Relaxed structures from a DFT study of C on O's site next to Sn on Si's site in SiO2 (P3221)

They can include metastable forms, forms that only their symmetry keeps from distorting, and reference structures, such as a clean host or a free molecule. Many lattices were held, and may come from another functional. Learned potentials proposed many of the starting structures, and made any amorphous part.

A supercell with the defect (1 C, 47 O, 23 Si and 1 Sn atoms, charge -1, net moment 1 μB), relaxed in r2SCAN:
72
Lattice="0 -8.5203 -5.416 0 8.5203 -5.416 9.8384 0 -5.416" pbc="T T T"
Si 8.835 2.008 -14.363
O 8.273 0.6 -13.789
O 6.356 -1.207 -13.249
O 8.757 3.072 -13.134
Si 7.269 -0.006 -12.67
Si 9.741 -4.33 -12.604
Si 9.714 4.251 -12.605
O 8.788 -3.189 -11.998
O 8.777 5.431 -12.036
O 6.4 1.087 -11.879
O 8.212 -0.677 -11.52
O 3.182 -0.589 -11.479
O 5.713 3.607 -11.53
Si 8.664 -2.062 -10.852
Si 3.7 -1.996 -10.884
Si 8.65 6.555 -10.884
Si 6.28 2.276 -10.815
O 8.11 -5.958 -10.259
O 2.883 2.48 -10.25
O 5.16 -1.787 -10.237
O 7.718 2.594 -10.152
O 7.612 6.035 -9.766
O 7.615 -2.601 -9.746
O 2.708 -2.506 -9.71
O 5.292 1.786 -9.638
O 0.556 1.848 -9.369
C 5.348 -7.153 -9.109
Si 6.166 -2.333 -9.095
Si 8.728 1.969 -9.053
Si 6.178 6.328 -9.092
Si 1.268 -2.262 -9.029
Si 3.827 2.005 -9.02
O 5.52 4.946 -8.596
O 8.234 0.521 -8.532
O 0.798 -3.653 -8.361
O 5.582 -3.689 -8.432
O 3.273 0.614 -8.413
O 6.323 -1.227 -7.937
O 1.358 -1.113 -7.893
O 3.642 -5.366 -7.762
O 8.848 3.016 -7.828
O 3.848 3.111 -7.838
Si 7.233 -0.018 -7.364
Si 2.295 0.04 -7.262
Si 4.74 4.359 -7.301
Si 4.695 -4.283 -7.203
O 6.287 1.173 -6.911
O 3.718 5.465 -6.688
O 1.402 1.217 -6.625
O 3.845 -3.099 -6.503
O 1.167 -7.489 -6.344
O 5.812 3.993 -6.179
O 3.183 -0.59 -6.075
O 8.138 -0.593 -6.135
O 0.862 -4.906 -6.02
O 0.845 3.713 -6.014
Si 3.735 -1.933 -5.391
Si 1.369 2.301 -5.421
Si 1.352 -6.266 -5.299
Sn 6.2 2.279 -5.283
O 5.19 -1.582 -4.797
O 2.819 2.518 -4.768
O 0.242 6.77 -4.752
O 0.256 -1.807 -4.73
O 0.336 1.763 -4.306
O 2.742 -2.402 -4.199
Si 1.262 -2.284 -3.564
Si 3.678 1.953 -3.475
O 0.791 -3.719 -2.992
O 2.786 0.702 -2.943
O 1.22 -1.246 -2.318
Si 2.096 -0.028 -1.709

A supercell with the defect (1 C, 47 O, 23 Si and 1 Sn atoms, charge -1, net moment 1 μB), relaxed in HSE06:
72
Lattice="0 -8.5203 -5.416 0 8.5203 -5.416 9.8384 0 -5.416" pbc="T T T"
Si 8.829 2.015 -14.364
O 8.266 0.614 -13.784
O 6.355 -1.195 -13.259
O 8.762 3.081 -13.141
Si 7.267 -0.002 -12.673
Si 9.749 -4.331 -12.604
Si 9.722 4.25 -12.605
O 8.798 -3.198 -11.99
O 8.789 5.42 -12.02
O 6.404 1.077 -11.865
O 8.212 -0.689 -11.539
O 3.189 -0.6 -11.489
O 5.714 3.595 -11.537
Si 8.657 -2.065 -10.857
Si 3.696 -2.002 -10.884
Si 8.646 6.548 -10.881
Si 6.277 2.271 -10.813
O 8.097 -5.958 -10.254
O 5.145 -1.791 -10.223
O 2.872 2.479 -10.243
O 7.708 2.594 -10.145
O 7.6 -2.599 -9.763
O 7.593 6.037 -9.776
O 2.692 -2.506 -9.725
O 5.284 1.789 -9.642
O 0.543 1.85 -9.376
C 5.351 -7.131 -9.104
Si 6.164 -2.33 -9.095
Si 8.728 1.975 -9.057
Si 6.171 6.332 -9.089
Si 1.265 -2.258 -9.027
Si 3.824 2.01 -9.021
O 5.527 4.953 -8.58
O 8.238 0.534 -8.525
O 5.591 -3.68 -8.42
O 3.278 0.624 -8.407
O 0.805 -3.643 -8.35
O 6.336 -1.221 -7.947
O 1.371 -1.108 -7.901
O 3.645 -5.35 -7.771
O 8.857 3.025 -7.84
O 3.85 3.118 -7.848
Si 7.244 -0.02 -7.365
Si 2.305 0.038 -7.264
Si 4.743 4.354 -7.298
Si 4.702 -4.283 -7.203
O 6.299 1.159 -6.896
O 3.727 5.457 -6.68
O 1.413 1.206 -6.617
O 3.858 -3.105 -6.495
O 1.176 -7.503 -6.333
O 5.802 3.966 -6.179
O 3.194 -0.6 -6.088
O 8.148 -0.606 -6.147
O 0.864 -4.922 -6.029
O 0.857 3.699 -6.029
Si 3.732 -1.939 -5.393
Si 1.372 2.294 -5.423
Si 1.348 -6.274 -5.299
Sn 6.203 2.269 -5.285
O 5.172 -1.582 -4.781
O 2.815 2.514 -4.762
O 0.238 -1.802 -4.721
O 0.224 6.769 -4.733
O 0.327 1.766 -4.319
O 2.724 -2.403 -4.217
Si 1.254 -2.277 -3.568
Si 3.681 1.963 -3.471
O 0.789 -3.706 -2.988
O 2.794 0.716 -2.929
O 1.231 -1.236 -2.33
Si 2.105 -0.028 -1.71

A supercell with the defect (1 C, 47 O, 23 Si and 1 Sn atoms, charge -1, net moment 1 μB), relaxed in PBEsol:
72
Lattice="0 -8.5203 -5.416 0 8.5203 -5.416 9.8384 0 -5.416" pbc="T T T"
Si 8.84 2.004 -14.367
O 8.272 0.58 -13.814
O 6.32 -1.223 -13.235
O 8.755 3.051 -13.112
Si 7.231 0.011 -12.696
Si 9.724 -4.321 -12.601
Si 9.716 4.249 -12.602
O 8.765 -3.159 -12.024
O 8.766 5.433 -12.042
O 6.361 1.118 -11.905
O 3.168 -0.572 -11.453
O 8.178 -0.641 -11.518
O 5.719 3.65 -11.503
Si 3.7 -1.992 -10.88
Si 8.653 -2.033 -10.863
Si 8.655 6.558 -10.879
Si 6.281 2.295 -10.811
O 8.126 -5.933 -10.27
O 2.894 2.502 -10.261
O 5.173 -1.767 -10.248
O 7.738 2.602 -10.166
O 7.63 -2.6 -9.734
O 2.728 -2.525 -9.691
O 7.634 6.02 -9.739
O 5.306 1.788 -9.62
O 0.57 1.834 -9.367
C 5.395 -7.199 -9.091
Si 6.167 -2.334 -9.096
Si 6.179 6.306 -9.088
Si 1.272 -2.27 -9.027
Si 3.825 2.005 -9.017
Si 8.734 1.966 -9.047
O 5.525 4.91 -8.598
O 5.58 -3.707 -8.45
O 8.237 0.504 -8.54
O 0.789 -3.675 -8.381
O 3.267 0.597 -8.433
O 6.306 -1.235 -7.916
O 1.347 -1.13 -7.87
O 8.821 3.008 -7.804
O 3.826 3.097 -7.811
O 3.653 -5.403 -7.748
Si 7.226 -0.014 -7.359
Si 2.291 0.039 -7.261
Si 4.733 4.35 -7.286
Si 4.692 -4.286 -7.206
O 6.276 1.194 -6.923
O 3.704 5.479 -6.703
O 1.387 1.223 -6.631
O 3.813 -3.095 -6.535
O 1.16 -7.457 -6.381
O 3.196 -0.568 -6.064
O 8.132 -0.577 -6.115
O 5.798 4.003 -6.139
O 0.856 -4.871 -6.003
O 0.867 3.732 -6.004
Si 3.734 -1.937 -5.4
Si 1.387 2.306 -5.415
Si 1.353 -6.251 -5.306
Sn 6.21 2.276 -5.27
O 0.263 -1.776 -4.754
O 5.207 -1.602 -4.819
O 2.862 2.507 -4.782
O 0.263 6.786 -4.766
O 0.363 1.77 -4.278
O 2.747 -2.411 -4.196
Si 1.253 -2.281 -3.574
Si 3.712 1.921 -3.479
O 0.779 -3.73 -3.015
O 2.809 0.657 -2.969
O 1.2 -1.253 -2.309
Si 2.092 -0.03 -1.714

A supercell with the defect (1 C, 47 O, 23 Si and 1 Sn atoms, charge -1, net moment 1 μB), relaxed in RPBE:
72
Lattice="0 -8.5203 -5.416 0 8.5203 -5.416 9.8384 0 -5.416" pbc="T T T"
Si 8.833 1.998 -14.366
O 8.266 0.565 -13.818
O 6.314 -1.242 -13.218
O 8.735 3.049 -13.106
Si 7.223 0.005 -12.687
Si 9.72 -4.314 -12.611
Si 9.704 4.252 -12.606
O 8.751 5.445 -12.051
O 8.765 -3.134 -12.047
O 6.334 1.117 -11.912
O 8.179 -0.618 -11.493
O 3.184 -0.543 -11.451
O 5.723 3.667 -11.504
Si 3.717 -1.971 -10.882
Si 8.667 -2.023 -10.862
Si 8.662 6.562 -10.87
Si 6.276 2.299 -10.814
O 8.124 -5.927 -10.27
O 5.2 -1.744 -10.257
O 2.894 2.512 -10.263
O 7.743 2.601 -10.177
O 7.656 -2.61 -9.722
O 2.754 -2.516 -9.681
O 7.663 6.001 -9.714
O 5.306 1.788 -9.613
O 0.568 1.824 -9.366
C 5.381 -7.222 -9.093
Si 6.18 -2.342 -9.098
Si 6.192 6.29 -9.086
Si 1.285 -2.273 -9.026
Si 3.819 2.003 -9.012
Si 8.729 1.963 -9.043
O 5.525 4.888 -8.614
O 5.581 -3.729 -8.477
O 8.235 0.495 -8.534
O 0.798 -3.694 -8.403
O 3.265 0.583 -8.436
O 6.304 -1.26 -7.895
O 1.342 -1.147 -7.846
O 8.797 3.015 -7.799
O 3.806 3.095 -7.797
O 3.639 -5.41 -7.738
Si 7.216 -0.02 -7.348
Si 4.725 4.355 -7.289
Si 4.687 -4.284 -7.215
Si 2.289 0.035 -7.25
O 6.243 1.18 -6.929
O 3.699 5.498 -6.712
O 3.805 -3.08 -6.559
O 1.371 1.22 -6.628
O 1.146 -7.45 -6.394
O 8.126 -0.562 -6.088
O 5.799 4.026 -6.141
O 0.854 -4.854 -6.001
O 3.208 -0.549 -6.043
O 0.859 3.745 -6
Si 3.749 -1.935 -5.402
Si 1.383 2.313 -5.413
Si 1.348 -6.245 -5.309
Sn 6.193 2.28 -5.268
O 0.289 -1.762 -4.767
O 5.235 -1.609 -4.833
O 2.868 2.527 -4.793
O 0.284 6.798 -4.773
O 0.369 1.769 -4.263
O 2.769 -2.427 -4.189
Si 1.265 -2.287 -3.576
Si 3.705 1.919 -3.482
O 0.775 -3.742 -3.029
O 2.796 0.644 -2.992
O 1.199 -1.266 -2.298
Si 2.089 -0.027 -1.718
